Relaxed structures from a DFT study of these cases:
- an O vacancy with added N near the interface of amorphous HfO2 on amorphous InGa3Zn2O8
- an O vacancy near the interface of amorphous HfO2 on amorphous InGa3Zn2O8

They can include metastable forms and reference structures, such as a clean host or a free molecule. Learned potentials proposed many of the starting structures, and made any amorphous part.

A periodic cell (Ga30Hf40In10NO159Zn20, charge +3), relaxed in r2SCAN:
260
Lattice="11 0 0 0 11 0 0 0 25.96" pbc="T T T"
Zn 6.98 5.274 0.007
Ga 0.779 4.812 0.229
O 0.597 1.3 0.331
Ga 1.782 9.317 0.542
O 4.338 5.806 0.626
O 4.296 10.99 0.644
O 0.633 7.894 0.73
O 3.45 8.478 0.883
O 10.209 5.786 0.95
Zn 4.785 1.891 1.071
In 9.676 2.395 1.094
O 7.624 9.914 1.358
O 1.784 5.434 1.707
Zn 7.241 0.791 1.789
O 7.081 5.759 1.819
Zn 7.023 7.906 1.809
In 9.719 9.808 1.855
O 0.958 10.308 1.904
Ga 1.366 1.248 2.102
Ga 4.473 9.745 2.086
O 3.123 1.988 2.168
O 6.295 2.478 2.228
Ga 0.504 6.734 2.281
O 9.011 7.742 2.276
O 0.543 2.979 2.353
In 3.457 6.704 2.445
O 9.289 0.847 2.512
Ga 8.873 5.584 2.534
O 8.913 3.696 2.587
Zn 2.587 3.785 2.716
Zn 5.947 4.349 2.763
O 5.189 8.03 2.856
O 5.714 10.976 3.023
O 1.707 7.831 3.124
O 4.184 4.853 3.39
O 3.284 10.144 3.432
O 10.568 5.775 3.56
Zn 4.019 0.961 3.702
Ga 1.476 9.622 3.72
Zn 7.809 2.662 3.781
Ga 0.1 4.02 3.858
O 1.158 0.717 4.043
O 10.282 9.597 3.973
O 8.166 6.047 4.283
In 10.098 0.725 4.548
In 9.057 7.918 4.489
Ga 6.713 10.603 4.496
O 1.833 4.2 4.569
Ga 5.426 7.848 4.711
O 7.093 8.842 4.669
O 6.505 3.667 4.825
O 3.429 6.851 4.881
O 8.008 0.946 4.958
O 10.153 2.932 5.019
O 3.693 1.948 5.248
Ga 3.383 5.008 5.184
Ga 7.206 5.19 5.543
O 1.606 9.293 5.581
O 5.879 6.416 5.725
O 5.879 0.191 6.016
In 1.923 1.196 6.005
Zn 5.085 2.895 6.112
Ga 2.744 7.999 6.123
O 4.563 8.66 6.335
O 9.733 7.87 6.453
O 10.826 0.285 6.558
Zn 0.024 9.27 6.708
Ga 7.455 1.031 6.82
Ga 10.452 3.358 6.793
O 4.077 4.489 6.828
Ga 4.739 10.329 7.145
O 7.939 5.144 7.238
O 1.072 2.621 7.279
O 10.527 5.106 7.295
Zn 5.655 7.209 7.423
O 3.035 10.983 7.398
O 6.339 2.341 7.504
O 9.11 2.264 7.575
Ga 9.125 6.577 7.61
O 2.026 7.429 7.717
O 8.341 10.697 7.802
Ga 9.955 0.586 8.229
Zn 0.929 5.861 8.253
O 7.408 7.598 8.255
O 5.798 10.385 8.634
In 7.727 3.575 8.654
O 0.388 9.823 8.671
Ga 4.226 4.635 8.765
O 4.558 6.613 8.894
Ga 7.467 9.375 8.883
Ga 2.208 10.306 8.908
Zn 1.792 2.604 8.988
O 3.791 2.837 9.139
Zn 5.462 1.535 9.153
O 10.209 6.885 9.197
Ga 2.861 7.367 9.447
O 6.045 4.582 9.598
O 2.368 5.444 9.569
O 3.49 9.151 9.562
O 1.978 0.75 9.979
O 7.199 1.995 10.033
Ga 10.734 8.668 10.014
O 9.918 0.992 10.059
In 6.348 6.615 10.197
O 8.971 9.299 10.159
O 8.881 4.15 10.433
O 6.454 8.815 10.512
O 1.352 7.845 10.605
O 1.113 3.105 10.714
Ga 9.574 5.868 10.667
Ga 4.89 9.881 10.664
O 4.874 0.707 10.794
Ga 8.307 0.9 11.018
Zn 0.508 0.443 11.142
In 3.333 1.98 11.208
O 8.167 6.831 11.227
Ga 1.838 4.755 11.334
Zn 7.168 3.445 11.465
O 3.539 4.027 11.649
O 0.023 5.332 11.649
Ga 7.985 8.766 11.719
In 10.242 3.135 11.945
O 5.092 6.693 11.871
O 0.125 9.627 11.899
O 7.755 10.647 12.251
O 4.526 9.38 12.389
O 8.294 2.102 12.495
Ga 4.698 5.078 12.512
Ga 1.163 8.075 12.502
O 10.938 1.302 12.807
O 2.162 6.377 12.846
O 2.784 0.968 12.947
O 6.205 4.103 12.907
Zn 5.696 8.066 13.184
O 1.332 3.736 13.279
O 10.603 7.402 13.376
O 7.603 8.234 13.431
Zn 10.371 10.433 13.479
Zn 3.468 10.261 13.609
O 9.752 4.216 13.753
Hf 0.314 5.535 13.804
Hf 7.423 0.795 14.076
Hf 1.487 1.959 14.079
O 2.109 8.664 14.107
O 4.357 5.252 14.39
Zn 8.894 7.311 14.487
O 5.693 2.032 14.7
Hf 3.204 6.932 14.703
O 8.95 10.679 14.781
Hf 5.849 4.023 14.951
O 4.937 7.965 14.984
O 0.591 10.952 15.11
O 1.707 5.648 15.347
O 6.128 10.643 15.278
O 8.414 2.137 15.351
O 7.491 5.068 15.366
O 2.917 2.366 15.55
O 3.387 10.556 15.539
O 0.163 2.419 15.636
O 10.136 5.953 15.584
Hf 9.331 3.993 15.739
Hf 9.933 0.897 16.118
Hf 4.598 1.032 16.116
Hf 1.628 9.534 16.127
O 7.845 7.727 16.209
Hf 6.117 8.929 16.427
O 2.672 7.675 16.623
O 10.993 8.191 16.623
O 5.585 4.092 16.997
Hf 0.733 6.291 16.997
O 0.015 4.172 17.126
Hf 1.83 3.059 17.165
Hf 7.081 5.911 17.287
O 10.194 10.465 17.537
O 5.987 1.222 17.62
O 8.509 4.438 17.621
O 5.441 7.212 17.564
Hf 9.19 8.616 17.641
O 7.545 9.802 17.797
O 9.501 1.892 17.937
O 3.565 2.008 17.941
O 2.262 10.111 17.897
O 2.224 4.913 18.014
O 4.985 9.727 18
O 1.073 1.734 18.458
Hf 3.657 8.119 18.466
O 8.273 7 18.595
Hf 5.407 2.887 18.755
O 10.766 5.868 18.826
Hf 9.996 3.717 18.881
O 1.62 7.619 19.011
N 6.356 4.97 19.163
Hf 6.428 10.926 19.221
Hf 10.077 0.455 19.29
Hf 2.718 0.56 19.306
O 10.091 8.591 19.5
O 7.034 2.259 19.804
O 3.726 6.515 19.823
Hf 1.673 5.684 19.861
O 4.721 0.99 20.013
O 3.259 9.49 20.142
O 0.687 3.897 20.184
O 6.241 5.645 20.177
Hf 9.431 6.644 20.203
O 8.355 10.832 20.168
O 0.821 10.887 20.2
O 8.904 4.639 20.341
O 4.496 3.603 20.471
O 9.801 2.142 20.57
Hf 0.972 8.852 20.567
O 6.185 9.652 20.941
O 2.458 1.794 21.067
O 0.276 6.831 21.263
Hf 7.944 3.072 21.441
Hf 0.606 2.361 21.534
Hf 4.367 5.398 21.461
O 8.287 7.548 21.588
O 2.384 5.424 21.762
Hf 4.375 9.096 21.887
O 10.346 9.532 21.927
Hf 8.184 9.581 21.853
Hf 4.3 2.046 21.981
O 2.27 8.374 22.14
O 5.275 7.104 22.172
O 4.239 0.006 22.497
O 6.327 2.233 22.507
O 7.8 4.852 22.583
O 4.287 4.002 22.981
O 0.404 3.518 23.098
Hf 1.5 6.741 23.103
Hf 7.112 6.725 23.11
O 0.483 0.932 23.166
O 8.803 2.58 23.219
O 7.205 8.725 23.535
O 8.715 10.693 23.507
Hf 10.711 10.169 23.783
O 3.145 1.739 24.008
Hf 9.449 4.368 24.039
O 0.238 8.179 23.964
O 4.252 8.971 23.998
O 3.111 6.364 24.251
Hf 7.068 2.144 24.494
O 0.213 5.754 24.507
O 5.797 5.901 24.532
O 6.044 0.301 24.638
Hf 1.217 2.197 24.637
O 8.585 6.34 24.569
Hf 3.881 10.899 24.574
Hf 4.072 4.481 24.937
O 1.872 10.257 24.927
Hf 7.485 9.981 25.206
O 8.019 3.797 25.346
Hf 4.577 7.481 25.349
Hf 10.139 7.35 25.447
O 5.385 3.006 25.464
O 10.602 3.453 25.514
O 2.245 3.831 25.477
O 9.591 9.386 25.569
O 8.175 1.124 25.891
O 6.303 8.312 25.936

A periodic cell (Ga30Hf40In10NO159Zn20, charge +3, net moment 2 μB), relaxed in r2SCAN:
260
Lattice="11 0 0 0 11 0 0 0 25.96" pbc="T T T"
Ga 0.795 4.815 0.229
O 0.618 1.295 0.332
Ga 1.79 9.33 0.539
O 4.346 5.811 0.617
O 4.314 10.994 0.634
O 0.644 7.905 0.734
O 3.456 8.487 0.882
O 10.229 5.789 0.954
Zn 4.79 1.899 1.058
In 9.68 2.403 1.094
O 7.631 9.915 1.357
O 1.797 5.437 1.708
Zn 7.245 0.795 1.785
O 7.096 5.771 1.804
Zn 7.032 7.911 1.803
In 9.727 9.814 1.856
O 0.965 10.312 1.908
Ga 1.374 1.253 2.104
Ga 4.482 9.752 2.082
O 3.132 1.991 2.165
O 6.296 2.485 2.221
Ga 0.513 6.736 2.283
O 9.025 7.747 2.272
O 0.551 2.98 2.357
In 3.465 6.71 2.441
O 9.293 0.852 2.509
Ga 8.882 5.585 2.533
O 8.914 3.699 2.588
Zn 2.6 3.788 2.714
Zn 5.955 4.364 2.722
O 5.195 8.035 2.853
O 5.723 10.982 3.022
O 1.715 7.832 3.128
O 4.199 4.86 3.383
O 3.293 10.149 3.429
O 10.576 5.776 3.563
Zn 4.029 0.968 3.698
Ga 1.487 9.626 3.72
Zn 7.799 2.666 3.774
Ga 0.114 4.023 3.861
O 1.164 0.719 4.045
O 10.282 9.603 3.976
O 8.168 6.05 4.278
In 10.101 0.732 4.546
In 9.059 7.921 4.486
Ga 6.718 10.605 4.496
O 1.849 4.204 4.567
Ga 5.428 7.85 4.709
O 7.096 8.843 4.667
O 6.507 3.666 4.829
O 3.439 6.855 4.879
O 8.01 0.95 4.958
O 10.163 2.934 5.02
O 3.7 1.948 5.25
Ga 3.399 5.012 5.179
Ga 7.209 5.19 5.538
O 1.61 9.293 5.581
O 5.885 6.419 5.724
O 5.884 0.188 6.02
In 1.927 1.201 6.004
Zn 5.092 2.898 6.11
Ga 2.747 7.998 6.123
O 4.564 8.66 6.337
O 9.732 7.869 6.453
O 10.826 0.287 6.558
Zn 0.021 9.272 6.698
Ga 7.458 1.034 6.819
Ga 10.451 3.357 6.794
O 4.084 4.492 6.828
Ga 4.74 10.329 7.146
O 7.937 5.142 7.237
O 1.075 2.625 7.277
O 10.525 5.104 7.3
Zn 5.655 7.207 7.422
O 3.036 10.985 7.397
O 6.338 2.338 7.508
O 9.109 2.262 7.576
Ga 9.123 6.575 7.608
O 2.026 7.422 7.715
O 8.338 10.696 7.805
Ga 9.954 0.581 8.229
Zn 0.929 5.857 8.256
O 7.407 7.595 8.259
O 5.792 10.377 8.642
In 7.724 3.574 8.655
O 0.382 9.82 8.668
Ga 4.226 4.635 8.765
O 4.558 6.612 8.895
Ga 7.465 9.372 8.886
Ga 2.201 10.305 8.902
Zn 1.787 2.608 8.988
O 3.788 2.839 9.14
Zn 5.458 1.539 9.156
O 10.202 6.883 9.199
Ga 2.858 7.365 9.446
O 6.044 4.58 9.606
O 2.368 5.443 9.576
O 3.482 9.149 9.559
O 1.968 0.747 9.973
O 7.194 1.995 10.037
Ga 10.727 8.665 10.009
O 9.913 0.991 10.06
In 6.344 6.614 10.199
O 8.965 9.296 10.163
O 8.875 4.148 10.436
O 6.45 8.809 10.518
O 1.344 7.843 10.602
O 1.121 3.104 10.72
Ga 9.567 5.866 10.669
Ga 4.887 9.881 10.653
O 4.867 0.707 10.794
Ga 8.302 0.896 11.018
Zn 0.502 0.436 11.142
In 3.321 1.977 11.205
O 8.162 6.829 11.237
Ga 1.842 4.758 11.344
Zn 7.164 3.445 11.469
O 0.014 5.32 11.648
O 3.54 4.018 11.664
Ga 7.981 8.761 11.727
In 10.237 3.134 11.947
O 5.09 6.679 11.877
O 0.113 9.622 11.899
O 7.751 10.643 12.252
O 4.517 9.372 12.377
O 8.284 2.096 12.498
Ga 4.706 5.063 12.521
Ga 1.146 8.066 12.495
O 10.924 1.297 12.804
O 2.152 6.363 12.835
O 2.766 0.955 12.937
O 6.22 4.105 12.931
Zn 5.688 8.064 13.175
O 1.314 3.726 13.281
O 10.588 7.391 13.368
O 7.596 8.231 13.445
Zn 10.349 10.428 13.473
Zn 3.451 10.249 13.591
O 9.732 4.212 13.762
Hf 0.296 5.526 13.801
Hf 7.411 0.801 14.074
Hf 1.476 1.947 14.075
O 2.094 8.651 14.096
O 4.35 5.238 14.401
Zn 8.87 7.28 14.495
O 5.682 2.033 14.713
Hf 3.191 6.921 14.69
O 8.932 10.683 14.778
Hf 5.845 4.023 14.968
O 4.922 7.956 14.972
O 0.572 10.941 15.104
O 1.696 5.641 15.335
O 6.113 10.637 15.272
O 8.4 2.143 15.352
O 7.473 5.086 15.405
O 2.914 2.358 15.538
O 3.367 10.545 15.52
O 0.166 2.409 15.641
O 10.125 5.955 15.581
Hf 9.311 4.003 15.755
Hf 9.92 0.896 16.115
Hf 4.584 1.008 16.108
Hf 1.612 9.525 16.115
O 7.821 7.672 16.236
Hf 6.111 8.909 16.408
O 2.656 7.668 16.61
O 10.977 8.188 16.625
O 5.615 4.1 17.033
Hf 0.729 6.29 16.988
Hf 1.819 3.055 17.148
O 0.01 4.175 17.115
Hf 7.037 5.893 17.345
O 10.156 10.46 17.534
O 5.979 1.219 17.62
O 8.506 4.453 17.644
O 5.42 7.223 17.554
Hf 9.176 8.596 17.653
O 7.528 9.779 17.783
O 9.494 1.899 17.927
O 3.56 1.985 17.919
O 2.251 10.101 17.885
O 2.221 4.911 17.995
O 4.972 9.734 17.973
O 1.068 1.732 18.445
Hf 3.643 8.125 18.45
O 8.234 6.993 18.639
Hf 5.383 2.866 18.736
O 10.77 5.875 18.818
Hf 10.008 3.719 18.881
O 1.625 7.618 19.011
Hf 6.407 10.893 19.202
Hf 10.062 0.465 19.283
Hf 2.704 0.555 19.299
N 6.322 5.072 19.352
O 10.092 8.584 19.493
O 7.015 2.342 19.8
Hf 1.678 5.676 19.847
O 3.746 6.505 19.789
O 4.72 0.991 19.998
O 3.256 9.494 20.13
O 8.335 10.835 20.145
O 0.713 3.888 20.174
Hf 9.449 6.648 20.223
O 0.807 10.88 20.179
O 4.388 3.589 20.41
O 8.995 4.651 20.37
O 9.795 2.148 20.56
O 6.482 5.168 20.58
Hf 0.972 8.854 20.56
O 6.176 9.646 20.922
O 2.437 1.76 21.069
O 0.284 6.842 21.262
Hf 7.925 3.157 21.435
Hf 4.362 5.396 21.417
Hf 0.593 2.361 21.537
O 8.279 7.569 21.576
O 2.389 5.452 21.754
Hf 8.184 9.598 21.845
Hf 4.372 9.095 21.881
O 10.338 9.542 21.918
Hf 4.287 2.054 21.964
O 5.285 7.102 22.131
O 2.272 8.389 22.135
O 4.253 0.011 22.483
O 6.31 2.302 22.502
O 7.961 4.917 22.656
O 4.278 4.019 22.951
O 0.41 3.521 23.1
Hf 7.119 6.747 23.108
Hf 1.505 6.754 23.105
O 0.481 0.938 23.17
O 8.794 2.593 23.202
O 7.206 8.738 23.525
O 8.717 10.701 23.503
Hf 10.709 10.176 23.779
O 3.155 1.743 23.99
Hf 9.471 4.373 24.045
O 0.236 8.188 23.958
O 4.265 8.973 23.987
O 3.108 6.381 24.255
Hf 7.08 2.156 24.483
O 0.206 5.764 24.501
O 5.795 5.907 24.508
O 6.056 0.308 24.617
Hf 1.231 2.198 24.64
Hf 3.897 10.905 24.562
O 8.547 6.387 24.652
Hf 4.092 4.489 24.919
O 1.888 10.262 24.921
Hf 7.492 9.991 25.206
O 5.385 3.004 25.445
O 8.036 3.794 25.356
Hf 4.577 7.487 25.352
O 10.631 3.447 25.529
O 2.262 3.841 25.465
Hf 10.148 7.361 25.456
O 9.601 9.402 25.568
O 8.176 1.123 25.888
Zn 7.052 5.339 25.929
O 6.304 8.322 25.93

A periodic cell (Ga30Hf40In10NO159Zn20, charge +4, net moment 1 μB), relaxed in r2SCAN:
260
Lattice="11 0 0 0 11 0 0 0 25.96" pbc="T T T"
Zn 7.036 5.378 -0.001
O 0.634 1.308 0.343
Ga 0.841 4.832 0.253
Ga 1.809 9.367 0.547
O 4.344 0.008 0.627
O 4.367 5.821 0.612
O 0.67 7.935 0.741
O 10.256 5.804 0.946
O 3.468 8.509 0.888
Zn 4.807 1.917 1.064
In 9.711 2.415 1.121
O 7.643 9.937 1.355
O 1.825 5.457 1.724
Zn 7.259 0.816 1.812
O 7.106 5.798 1.831
Zn 7.048 7.93 1.804
In 9.739 9.833 1.871
O 0.972 10.33 1.919
Ga 1.391 1.266 2.119
Ga 4.498 9.77 2.088
O 3.148 2.001 2.167
O 6.309 2.499 2.22
Ga 0.533 6.757 2.291
O 9.047 7.765 2.264
O 0.569 2.995 2.37
O 9.299 0.865 2.523
Ga 8.898 5.6 2.539
In 3.486 6.72 2.46
O 8.926 3.717 2.589
Zn 2.623 3.793 2.733
Zn 5.98 4.368 2.748
O 5.208 8.052 2.854
O 5.739 10.994 3.03
O 1.733 7.851 3.134
O 4.216 4.865 3.391
O 3.304 10.171 3.426
O 10.593 5.79 3.56
Zn 4.05 0.983 3.704
Ga 1.502 9.64 3.729
Zn 7.842 2.682 3.8
Ga 0.129 4.038 3.876
O 10.291 9.613 3.987
O 1.173 0.73 4.057
O 8.195 6.056 4.292
In 9.074 7.929 4.494
Ga 6.73 10.611 4.507
In 10.113 0.735 4.565
O 1.862 4.211 4.578
Ga 5.446 7.861 4.712
O 7.111 8.85 4.663
O 6.527 3.673 4.83
O 3.448 6.857 4.877
O 8.021 0.955 4.971
O 10.158 2.945 5.018
Ga 3.416 5.016 5.188
O 3.715 1.961 5.253
Ga 7.223 5.198 5.544
O 1.619 9.299 5.588
O 5.894 6.422 5.718
O 5.894 0.182 6.033
In 1.945 1.212 6.01
Zn 5.111 2.901 6.112
Ga 2.752 7.996 6.121
O 4.571 8.658 6.338
O 9.733 7.872 6.465
O 10.837 0.291 6.573
Zn 0.026 9.272 6.699
Ga 7.466 1.03 6.831
Ga 10.449 3.354 6.797
O 4.104 4.494 6.833
Ga 4.744 10.324 7.152
O 1.084 2.641 7.269
O 7.931 5.138 7.251
O 10.52 5.104 7.293
Zn 5.649 7.196 7.421
O 3.042 10.987 7.402
O 6.342 2.332 7.517
O 9.114 2.256 7.585
Ga 9.123 6.569 7.611
O 2.029 7.411 7.71
O 8.339 10.689 7.818
Ga 9.956 0.572 8.241
Zn 0.932 5.847 8.239
O 7.401 7.584 8.265
In 7.724 3.563 8.662
O 0.376 9.809 8.671
O 5.79 10.362 8.656
Ga 4.227 4.621 8.767
O 4.559 6.596 8.896
Ga 7.466 9.359 8.892
Ga 2.196 10.294 8.894
Zn 1.78 2.594 8.985
O 3.784 2.825 9.139
Zn 5.455 1.53 9.162
O 10.193 6.867 9.207
Ga 2.856 7.352 9.441
O 3.475 9.136 9.549
O 6.041 4.558 9.629
O 2.364 5.43 9.57
O 1.957 0.733 9.969
O 7.194 1.975 10.041
Ga 10.719 8.646 10.003
O 9.911 0.981 10.075
In 6.347 6.599 10.191
O 8.96 9.28 10.171
O 8.863 4.131 10.451
O 6.448 8.79 10.528
O 1.338 7.825 10.6
Ga 4.885 9.868 10.635
O 1.106 3.086 10.715
Ga 9.558 5.851 10.674
O 4.868 0.693 10.804
Ga 8.295 0.872 11.02
Zn 0.502 0.409 11.149
In 3.311 1.954 11.195
Ga 1.831 4.74 11.323
O 8.155 6.811 11.257
Zn 7.15 3.425 11.471
O 0.006 5.295 11.648
O 3.518 3.988 11.669
Ga 7.975 8.738 11.736
In 10.228 3.104 11.936
O 5.083 6.637 11.866
O 0.102 9.6 11.906
O 7.763 10.616 12.263
O 4.499 9.341 12.355
O 8.26 2.068 12.511
Ga 4.7 5.024 12.509
Ga 1.124 8.038 12.486
O 10.899 1.27 12.812
O 2.134 6.331 12.831
O 2.732 0.92 12.914
O 6.201 4.055 12.951
Zn 5.666 8.029 13.137
O 1.291 3.688 13.289
O 10.57 7.359 13.363
O 7.568 8.217 13.464
Zn 3.409 10.213 13.544
Zn 10.315 10.408 13.466
O 9.706 4.184 13.76
Hf 0.278 5.487 13.791
Hf 7.41 0.784 14.066
Hf 1.464 1.912 14.071
O 2.071 8.614 14.088
O 4.317 5.191 14.388
Zn 8.869 7.258 14.476
O 5.665 1.98 14.74
Hf 3.158 6.866 14.667
O 8.912 10.659 14.79
O 4.903 7.888 14.943
Hf 5.798 3.976 14.97
O 0.537 10.911 15.122
O 1.678 5.595 15.332
O 6.104 10.589 15.284
O 8.388 2.116 15.361
O 2.904 2.306 15.534
O 7.423 5.017 15.453
O 3.343 10.499 15.481
O 10.115 5.927 15.573
O 0.154 2.384 15.652
Hf 9.291 3.981 15.751
Hf 4.599 0.894 16.103
Hf 9.894 0.872 16.128
Hf 1.597 9.489 16.085
O 7.822 7.584 16.233
Hf 6.115 8.796 16.327
O 2.639 7.625 16.604
O 10.961 8.168 16.631
Hf 0.711 6.259 16.979
Hf 1.762 3.019 17.112
O 5.516 4.1 17.056
O 10.996 4.161 17.116
Hf 7.021 5.817 17.395
O 8.543 4.474 17.648
O 5.428 7.191 17.575
Hf 9.159 8.548 17.649
O 10.055 10.452 17.564
O 5.998 1.221 17.69
O 7.478 9.678 17.76
O 3.487 1.886 17.89
O 4.909 9.711 17.851
O 2.198 10.089 17.865
O 9.459 1.911 17.952
O 2.215 4.862 17.99
O 1.023 1.719 18.448
Hf 3.619 8.088 18.427
Hf 5.142 2.83 18.653
O 8.204 6.968 18.671
O 10.779 5.881 18.825
Hf 10.019 3.734 18.904
O 1.635 7.612 19.028
Hf 6.283 10.683 19.122
Hf 2.63 0.512 19.303
Hf 9.991 0.479 19.299
N 6.64 4.588 19.484
O 10.073 8.598 19.492
O 7.048 3.251 19.561
O 3.774 6.479 19.748
Hf 1.693 5.656 19.845
O 4.828 1.053 20
O 3.271 9.521 20.096
O 8.198 10.929 20.113
O 0.736 3.875 20.18
O 0.769 10.878 20.17
Hf 9.45 6.686 20.25
O 4.317 3.595 20.363
O 9.1 4.704 20.438
O 9.759 2.176 20.593
Hf 0.952 8.85 20.554
O 6.507 5.043 20.706
O 6.131 9.563 20.872
O 2.446 1.729 21.065
O 0.293 6.866 21.267
Hf 4.415 5.407 21.387
Hf 0.596 2.363 21.552
Hf 7.992 3.341 21.589
O 8.277 7.617 21.594
O 2.424 5.491 21.747
Hf 8.157 9.65 21.836
Hf 4.351 9.087 21.896
O 10.294 9.583 21.895
Hf 4.298 2.061 21.953
O 5.291 7.115 22.14
O 2.275 8.416 22.117
O 6.378 2.341 22.418
O 4.289 0.019 22.469
O 8.07 5.009 22.727
O 4.316 4.025 22.925
O 0.455 3.528 23.111
Hf 1.523 6.768 23.103
Hf 7.124 6.822 23.145
O 0.486 0.948 23.175
O 8.835 2.668 23.279
O 7.177 8.806 23.506
O 8.707 10.745 23.494
Hf 10.694 10.196 23.77
O 0.241 8.216 23.939
O 3.177 1.757 23.967
O 4.264 8.987 23.991
Hf 9.512 4.442 24.16
O 3.118 6.401 24.259
Hf 7.103 2.182 24.509
O 0.23 5.795 24.513
O 5.809 5.923 24.502
O 6.072 0.349 24.601
Hf 1.258 2.204 24.649
Hf 3.916 10.924 24.561
O 8.544 6.458 24.709
Hf 4.113 4.508 24.899
O 1.91 10.296 24.926
Hf 7.498 10.027 25.217
O 5.402 3.019 25.431
O 8.043 3.836 25.407
Hf 4.576 7.505 25.371
O 2.291 3.853 25.463
Hf 10.175 7.404 25.472
O 10.675 3.461 25.561
O 9.609 9.439 25.557
O 8.184 1.152 25.893
O 6.317 8.342 25.917
